Relaxed structures from a DFT study of these cases:
- tetrakis(dimethylamido)hafnium adsorbed on a full inhibitor layer of butylphosphonic acid (bound by BuPO3H2 + OH* → PC4H10O3* + H2O; 5.6 per nm²) on Cu2O(100) with 5.6 bridging OH per nm² (a model of copper's native oxide)
- the reaction [C4H9O3P]H* + Hf(NMe2)4 → [C4H9O3P]Hf(NMe2)3* + HNMe2 (Hf(NMe2)4 = tetrakis(dimethylamido)hafnium) at a full inhibitor layer of butylphosphonic acid (bound by BuPO3H2 + OH* → PC4H10O3* + H2O; 5.6 per nm²) on Cu2O(100) with 5.6 bridging OH per nm² (a model of copper's native oxide)
- the reaction Hf(NMe2)4 → Hf(NMe2)3* + NMe2* (Hf(NMe2)4 = tetrakis(dimethylamido)hafnium) at a full inhibitor layer of butylphosphonic acid (bound by BuPO3H2 + OH* → PC4H10O3* + H2O; 5.6 per nm²) on Cu2O(100) with 5.6 bridging OH per nm² (a model of copper's native oxide)
- tetrakis(dimethylamido)hafnium adsorbed on a full inhibitor layer of butylphosphonic acid (bound by BuPO3H2 + OH* → PC4H10O3* + H2O; 5.6 per nm²), less one molecule per cell, on Cu2O(100) with 5.6 bridging OH per nm² (a model of copper's native oxide)
- the reaction [C4H9O3P]H* + Hf(NMe2)4 → [C4H9O3P]Hf(NMe2)3* + HNMe2 (Hf(NMe2)4 = tetrakis(dimethylamido)hafnium) at a full inhibitor layer of butylphosphonic acid (bound by BuPO3H2 + OH* → PC4H10O3* + H2O; 5.6 per nm²), less one molecule per cell, on Cu2O(100) with 5.6 bridging OH per nm² (a model of copper's native oxide)
- the reaction O-H* + Hf(NMe2)4 → O-Hf(NMe2)3* + HNMe2 (Hf(NMe2)4 = tetrakis(dimethylamido)hafnium) at a full inhibitor layer of butylphosphonic acid (bound by BuPO3H2 + OH* → PC4H10O3* + H2O; 5.6 per nm²), less one molecule per cell, on Cu2O(100) with 5.6 bridging OH per nm² (a model of copper's native oxide)
- the reaction Hf(NMe2)4 → Hf(NMe2)3* + NMe2* (Hf(NMe2)4 = tetrakis(dimethylamido)hafnium) at a full inhibitor layer of butylphosphonic acid (bound by BuPO3H2 + OH* → PC4H10O3* + H2O; 5.6 per nm²), less one molecule per cell, on Cu2O(100) with 5.6 bridging OH per nm² (a model of copper's native oxide)

They can include metastable forms and reference structures, such as a clean host or a free molecule. Learned potentials proposed many of the starting structures, and made any amorphous part.

A slab (C34Cu64H96HfN3O54P7), relaxed in r2SCAN+rVV10 with the first 56 atoms held:
259
Lattice="11.9648 0 0 0 11.9648 0 0 0 35" pbc="T T F"
H 2.984 0.804 6.008
H 8.967 0.816 6.012
H 5.975 3.802 6.002
H 11.955 3.81 6.005
H 2.991 6.791 6.003
H 8.97 6.787 6
H 5.982 9.79 6.003
H 11.963 9.783 6.015
O 5.976 2.989 6.521
O 11.957 2.994 6.521
O 2.989 5.976 6.522
O 8.971 5.975 6.521
O 5.98 8.975 6.521
O 11.962 8.967 6.53
O 2.984 11.954 6.526
O 8.966 11.963 6.525
Cu 1.565 0.014 7.71
Cu 4.402 0.014 7.711
Cu 7.549 0.019 7.712
Cu 10.384 0.017 7.71
Cu 1.411 3.013 7.706
Cu 4.558 3.011 7.706
Cu 7.394 3.013 7.707
Cu 10.54 3.014 7.707
Cu 1.57 6.001 7.707
Cu 4.406 5.999 7.708
Cu 7.552 5.999 7.706
Cu 10.388 6.001 7.708
Cu 1.416 8.988 7.714
Cu 4.563 8.997 7.707
Cu 7.397 8.995 7.708
Cu 10.542 8.988 7.713
O 5.975 0.001 8.656
O 2.984 2.989 8.651
O 8.967 2.991 8.653
O 5.98 5.982 8.652
O 11.962 5.983 8.652
O 2.992 8.972 8.655
O 8.968 8.971 8.656
O 11.957 11.963 8.655
Cu 2.983 1.487 9.713
Cu 5.978 1.505 9.71
Cu 8.969 1.488 9.714
Cu 11.959 1.503 9.708
Cu 2.985 4.491 9.708
Cu 5.98 4.481 9.716
Cu 8.97 4.493 9.71
Cu 11.96 4.482 9.714
Cu 2.989 7.469 9.715
Cu 5.978 7.486 9.708
Cu 8.969 7.469 9.718
Cu 11.961 7.485 9.71
Cu 2.986 10.476 9.71
Cu 5.977 10.463 9.717
Cu 8.969 10.476 9.71
Cu 11.958 10.46 9.715
O 0.033 2.99 10.78
O 5.96 2.996 10.786
O 3.091 5.975 10.785
O 8.918 5.973 10.792
O 0.072 8.97 10.796
O 5.928 8.972 10.784
O 2.886 11.961 10.784
O 8.965 11.961 10.783
Cu 4.388 0.077 11.84
Cu 7.454 0.065 11.834
Cu 7.46 2.95 11.845
Cu 10.498 2.909 11.83
Cu 1.531 3.072 11.843
Cu 1.575 6.014 11.85
Cu 4.421 8.931 11.837
Cu 7.481 8.932 11.757
Cu 10.521 8.924 11.826
Cu 4.492 3.034 11.889
Cu 10.415 6 11.869
Cu 4.551 6.053 11.946
Cu 1.525 8.925 11.938
Cu 1.401 11.839 11.872
Cu 10.405 11.863 11.923
Cu 7.484 6.007 11.963
O 5.923 0.221 12.828
O 8.985 2.873 12.846
O 0.01 6.087 12.819
O 8.98 8.858 12.793
O 3 3.046 12.939
O 6.023 6.145 13.002
O 3.022 8.845 13.004
O 11.897 11.743 12.967
Cu 2.675 1.37 13.627
Cu 5.856 10.525 13.611
Cu 8.756 10.496 13.649
Cu 9.027 4.51 13.707
Cu 3.028 4.785 13.707
Cu 0.298 4.543 13.823
Cu 3.032 7.121 13.833
Cu 8.926 1.339 13.895
Cu 11.958 1.39 13.895
Cu 5.821 1.771 13.855
Cu 9.034 7.329 13.87
Cu 0.27 7.56 13.922
Cu 2.863 10.458 13.872
Cu 5.845 4.626 13.963
Cu 0.185 10.312 14.141
O 5.719 8.907 14.465
O 0.304 2.966 14.803
O 2.546 0.008 14.953
O 9.239 5.83 15.039
O 8.829 11.797 15.036
O 5.88 3.181 15.162
O 0.464 8.842 15.307
O 8.057 8.526 15.475
O 4.939 0.402 15.594
H 11.725 3.083 15.596
O 8.34 2.84 15.702
P 6.554 8.539 15.685
O 11.313 11.859 15.73
Cu 3.12 5.813 15.786
O 11.692 5.876 15.755
H 5.248 6.806 15.811
H 2.869 2.651 16.004
P 3.522 0.375 16.134
O 6.148 7.06 16.106
H 9.025 9.463 16.107
P 10.267 5.639 16.199
O 2.854 9.108 16.228
P 9.914 11.527 16.155
P 6.941 2.927 16.292
H 9.351 3.609 16.299
H 5.871 1.029 16.446
H 0.677 6.625 16.534
P 1.431 8.699 16.53
O 9.791 10.005 16.511
H 6.239 10.654 16.622
O 10.147 4.167 16.694
C 2.973 1.925 16.821
H 0.886 1.358 16.924
H 3.182 10.334 16.868
O 6.53 1.609 17.003
O 1.41 7.201 16.971
C 6.14 9.641 17.027
H 9.998 7.777 17.053
H 7.241 5.111 17.152
H 5.073 9.495 17.208
O 3.343 11.292 17.26
H 9.554 1.518 17.422
H 1.055 3.836 17.415
H 3.763 2.314 17.472
O 3.511 5.273 17.535
H 8.686 6.737 17.542
C 9.779 6.791 17.473
C 9.383 0.455 17.611
C 1.657 1.768 17.586
C 6.867 4.168 17.559
H 0.79 10.705 17.589
H 8.299 0.332 17.676
H 5.81 4.305 17.8
C 0.758 9.651 17.882
H 11.666 9.383 17.961
C 1.207 3.082 18.196
H 7.987 9.669 18.153
C 6.919 9.512 18.328
H 1.801 1.036 18.388
H 11.084 2.615 18.454
H 8.686 3.505 18.543
H 5.729 6.626 18.625
H 6.818 8.498 18.726
H 11.133 0.167 18.846
H 2.031 3.469 18.799
C 7.642 3.707 18.803
H 11.498 6.744 18.811
H 4.378 7.728 18.77
C 10.052 0.013 18.909
C 10.405 6.672 18.864
P 3.743 5.457 19.019
H 9.9 10.902 19.047
H 6.584 11.534 18.973
C 11.935 2.933 19.055
H 2.546 9.648 19.113
H 7.212 2.764 19.152
C 4.853 6.856 19.236
C 1.48 9.418 19.215
H 10.179 5.693 19.296
H 10.071 8.748 19.273
H 4.249 1.721 19.443
C 6.418 10.52 19.358
H 11.675 3.877 19.537
H 1.416 8.358 19.491
H 5.332 10.424 19.458
H 7.954 5.689 19.592
O 4.393 4.197 19.656
H 8.748 7.719 19.743
C 9.841 7.786 19.746
H 0.134 2.193 19.842
C 7.596 4.715 19.941
O 2.508 5.64 19.936
H 9.685 1.83 19.997
H 1.011 11.342 20.043
H 8.406 0.651 20.134
C 9.495 0.761 20.116
H 3.465 0.294 20.16
H 6.555 4.851 20.233
H 11.759 10.121 20.336
C 0.875 10.287 20.312
C 4.091 1.176 20.373
H 8.177 10.358 20.607
H 5.07 0.795 20.706
C 5.228 7.139 20.694
H 6.257 7.512 20.741
C 7.091 10.351 20.711
H 9.47 4.127 20.873
H 4.327 9.08 20.855
C 8.417 4.256 21.137
C 10.339 7.787 21.181
H 11.429 7.817 21.223
H 6.815 9.402 21.171
Hf 3.002 4.026 21.332
H 5.233 6.208 21.268
H 3.266 7.751 21.275
C 10.089 0.283 21.433
H 11.171 0.422 21.446
N 3.506 2.037 21.37
H 11.44 5.199 21.446
C 4.291 8.119 21.38
H 6.816 11.147 21.408
H 8.057 3.293 21.511
H 9.894 11.185 21.599
H 10.011 6.892 21.713
H 9.958 8.655 21.725
C 1.454 10.038 21.695
H 2.519 10.271 21.726
H 0.974 6.061 21.79
H 11.285 2.826 21.969
H 8.364 4.972 21.961
H 1.337 8.993 21.994
N 1.087 3.976 22.054
C 0.353 5.22 22.108
H 5.783 4 22.212
H 9.673 0.833 22.28
H 0.787 1.93 22.396
H 0.953 10.656 22.444
C 0.271 2.883 22.521
H 2.774 0.493 22.628
C 3.432 1.373 22.658
C 4.625 8.313 22.851
H 4.425 1.025 22.984
N 3.961 4.661 23.025
H 5.639 8.699 22.984
H 11.947 5.433 23.125
C 5.373 4.369 23.156
H 3.938 9.013 23.332
H 3.046 2.048 23.428
H 5.953 5.261 23.446
H 4.559 7.361 23.379
H 0.012 2.996 23.586
H 5.557 3.599 23.922
H 2.328 5.317 24.164
C 3.374 5.038 24.291
H 3.904 5.885 24.751
H 3.419 4.209 25.017

A slab (C34Cu64H96HfN3O54P7, net moment 2 μB), relaxed in r2SCAN+rVV10 with the first 56 atoms held:
259
Lattice="11.9648 0 0 0 11.9648 0 0 0 35" pbc="T T F"
H 2.984 0.804 6.008
H 8.967 0.816 6.012
H 5.975 3.802 6.002
H 11.955 3.81 6.005
H 2.991 6.791 6.003
H 8.97 6.787 6
H 5.982 9.79 6.003
H 11.963 9.783 6.015
O 5.976 2.989 6.521
O 11.957 2.994 6.521
O 2.989 5.976 6.522
O 8.971 5.975 6.521
O 5.98 8.975 6.521
O 11.962 8.967 6.53
O 2.984 11.954 6.526
O 8.966 11.963 6.525
Cu 1.565 0.014 7.71
Cu 4.402 0.014 7.711
Cu 7.549 0.019 7.712
Cu 10.384 0.017 7.71
Cu 1.411 3.013 7.706
Cu 4.558 3.011 7.706
Cu 7.394 3.013 7.707
Cu 10.54 3.014 7.707
Cu 1.57 6.001 7.707
Cu 4.406 5.999 7.708
Cu 7.552 5.999 7.706
Cu 10.388 6.001 7.708
Cu 1.416 8.988 7.714
Cu 4.563 8.997 7.707
Cu 7.397 8.995 7.708
Cu 10.542 8.988 7.713
O 5.975 0.001 8.656
O 2.984 2.989 8.651
O 8.967 2.991 8.653
O 5.98 5.982 8.652
O 11.962 5.983 8.652
O 2.992 8.972 8.655
O 8.968 8.971 8.656
O 11.957 11.963 8.655
Cu 2.983 1.487 9.713
Cu 5.978 1.505 9.71
Cu 8.969 1.488 9.714
Cu 11.959 1.503 9.708
Cu 2.985 4.491 9.708
Cu 5.98 4.481 9.716
Cu 8.97 4.493 9.71
Cu 11.96 4.482 9.714
Cu 2.989 7.469 9.715
Cu 5.978 7.486 9.708
Cu 8.969 7.469 9.718
Cu 11.961 7.485 9.71
Cu 2.986 10.476 9.71
Cu 5.977 10.463 9.717
Cu 8.969 10.476 9.71
Cu 11.958 10.46 9.715
O 0.033 2.99 10.78
O 5.96 2.996 10.786
O 3.091 5.975 10.785
O 8.918 5.973 10.792
O 0.072 8.97 10.796
O 5.928 8.972 10.784
O 2.886 11.961 10.784
O 8.965 11.961 10.783
Cu 4.388 0.077 11.84
Cu 7.454 0.065 11.834
Cu 7.46 2.95 11.845
Cu 10.498 2.909 11.83
Cu 1.531 3.072 11.843
Cu 1.575 6.014 11.85
Cu 4.421 8.931 11.837
Cu 7.481 8.932 11.757
Cu 10.521 8.924 11.826
Cu 4.492 3.034 11.889
Cu 10.415 6 11.869
Cu 4.551 6.053 11.946
Cu 1.525 8.925 11.938
Cu 1.401 11.839 11.872
Cu 10.405 11.863 11.923
Cu 7.484 6.007 11.963
O 5.923 0.221 12.828
O 8.985 2.873 12.846
O 0.01 6.087 12.819
O 8.98 8.858 12.793
O 3 3.046 12.939
O 6.023 6.145 13.002
O 3.022 8.845 13.004
O 11.897 11.743 12.967
Cu 2.675 1.37 13.627
Cu 5.856 10.525 13.611
Cu 8.756 10.496 13.649
Cu 9.027 4.51 13.707
Cu 3.028 4.785 13.707
Cu 0.298 4.543 13.823
Cu 3.032 7.121 13.833
Cu 8.926 1.339 13.895
Cu 11.958 1.39 13.895
Cu 5.821 1.771 13.855
Cu 9.034 7.329 13.87
Cu 0.27 7.56 13.922
Cu 2.863 10.458 13.872
Cu 5.845 4.626 13.963
Cu 0.185 10.312 14.141
O 5.719 8.907 14.465
O 0.304 2.966 14.803
O 2.546 0.008 14.953
O 9.239 5.83 15.039
O 8.829 11.797 15.036
O 5.88 3.181 15.162
O 0.464 8.842 15.307
O 8.057 8.526 15.475
O 4.939 0.402 15.594
H 11.725 3.083 15.596
O 8.34 2.84 15.702
P 6.554 8.539 15.685
O 11.313 11.859 15.73
Cu 3.12 5.813 15.786
O 11.692 5.876 15.755
H 5.248 6.806 15.811
H 2.869 2.651 16.004
P 3.522 0.375 16.134
O 6.148 7.06 16.106
H 9.025 9.463 16.107
P 10.267 5.639 16.199
O 2.854 9.108 16.228
P 9.914 11.527 16.155
P 6.941 2.927 16.292
H 9.351 3.609 16.299
H 5.871 1.029 16.446
H 0.677 6.625 16.534
P 1.431 8.699 16.53
O 9.791 10.005 16.511
H 6.239 10.654 16.622
O 10.147 4.167 16.694
C 2.973 1.925 16.821
H 0.886 1.358 16.924
H 3.182 10.334 16.868
O 6.53 1.609 17.003
O 1.41 7.201 16.971
C 6.14 9.641 17.027
H 9.998 7.777 17.053
H 7.241 5.111 17.152
H 5.073 9.495 17.208
O 3.343 11.292 17.26
H 9.554 1.518 17.422
H 1.055 3.836 17.415
H 3.763 2.314 17.472
O 3.511 5.273 17.535
H 8.686 6.737 17.542
C 9.779 6.791 17.473
C 9.383 0.455 17.611
C 1.657 1.768 17.586
C 6.867 4.168 17.559
H 0.79 10.705 17.589
H 8.299 0.332 17.676
H 5.81 4.305 17.8
C 0.758 9.651 17.882
H 11.666 9.383 17.961
C 1.207 3.082 18.196
H 7.987 9.669 18.153
C 6.919 9.512 18.328
H 1.801 1.036 18.388
H 11.084 2.615 18.454
H 8.686 3.505 18.543
H 5.729 6.626 18.625
H 6.818 8.498 18.726
H 11.133 0.167 18.846
H 2.031 3.469 18.799
C 7.642 3.707 18.803
H 11.498 6.744 18.811
H 4.378 7.728 18.77
C 10.052 0.013 18.909
C 10.405 6.672 18.864
P 3.743 5.457 19.019
H 9.9 10.902 19.047
H 6.584 11.534 18.973
C 11.935 2.933 19.055
H 2.546 9.648 19.113
H 7.212 2.764 19.152
C 4.853 6.856 19.236
C 1.48 9.418 19.215
H 10.179 5.693 19.296
H 10.071 8.748 19.273
H 4.249 1.721 19.443
C 6.418 10.52 19.358
H 11.675 3.877 19.537
H 1.416 8.358 19.491
H 5.332 10.424 19.458
H 7.954 5.689 19.592
O 4.393 4.197 19.656
H 8.748 7.719 19.743
C 9.841 7.786 19.746
H 0.134 2.193 19.842
C 7.596 4.715 19.941
O 2.508 5.64 19.936
H 9.685 1.83 19.997
H 1.011 11.342 20.043
H 8.406 0.651 20.134
C 9.495 0.761 20.116
H 3.465 0.294 20.16
H 6.555 4.851 20.233
H 11.759 10.121 20.336
C 0.875 10.287 20.312
C 4.091 1.176 20.373
H 8.177 10.358 20.607
H 5.07 0.795 20.706
C 5.228 7.139 20.694
H 6.257 7.512 20.741
C 7.091 10.351 20.711
H 9.47 4.127 20.873
H 4.327 9.08 20.855
C 8.417 4.256 21.137
C 10.339 7.787 21.181
H 11.429 7.817 21.223
H 6.815 9.402 21.171
Hf 3.002 4.026 21.332
H 5.233 6.208 21.268
H 3.266 7.751 21.275
C 10.089 0.283 21.433
H 11.171 0.422 21.446
N 3.506 2.037 21.37
H 11.44 5.199 21.446
C 4.291 8.119 21.38
H 6.816 11.147 21.408
H 8.057 3.293 21.511
H 9.894 11.185 21.599
H 10.011 6.892 21.713
H 9.958 8.655 21.725
C 1.454 10.038 21.695
H 2.519 10.271 21.726
H 0.974 6.061 21.79
H 11.285 2.826 21.969
H 8.364 4.972 21.961
H 1.337 8.993 21.994
N 1.087 3.976 22.054
C 0.353 5.22 22.108
H 5.783 4 22.212
H 9.673 0.833 22.28
H 0.787 1.93 22.396
H 0.953 10.656 22.444
C 0.271 2.883 22.521
H 2.774 0.493 22.628
C 3.432 1.373 22.658
C 4.625 8.313 22.851
H 4.425 1.025 22.984
N 3.961 4.661 23.025
H 5.639 8.699 22.984
H 11.947 5.433 23.125
C 5.373 4.369 23.156
H 3.938 9.013 23.332
H 3.046 2.048 23.428
H 5.953 5.261 23.446
H 4.559 7.361 23.379
H 0.012 2.996 23.586
H 5.557 3.599 23.922
H 2.328 5.317 24.164
C 3.374 5.038 24.291
H 3.904 5.885 24.751
H 3.419 4.209 25.017
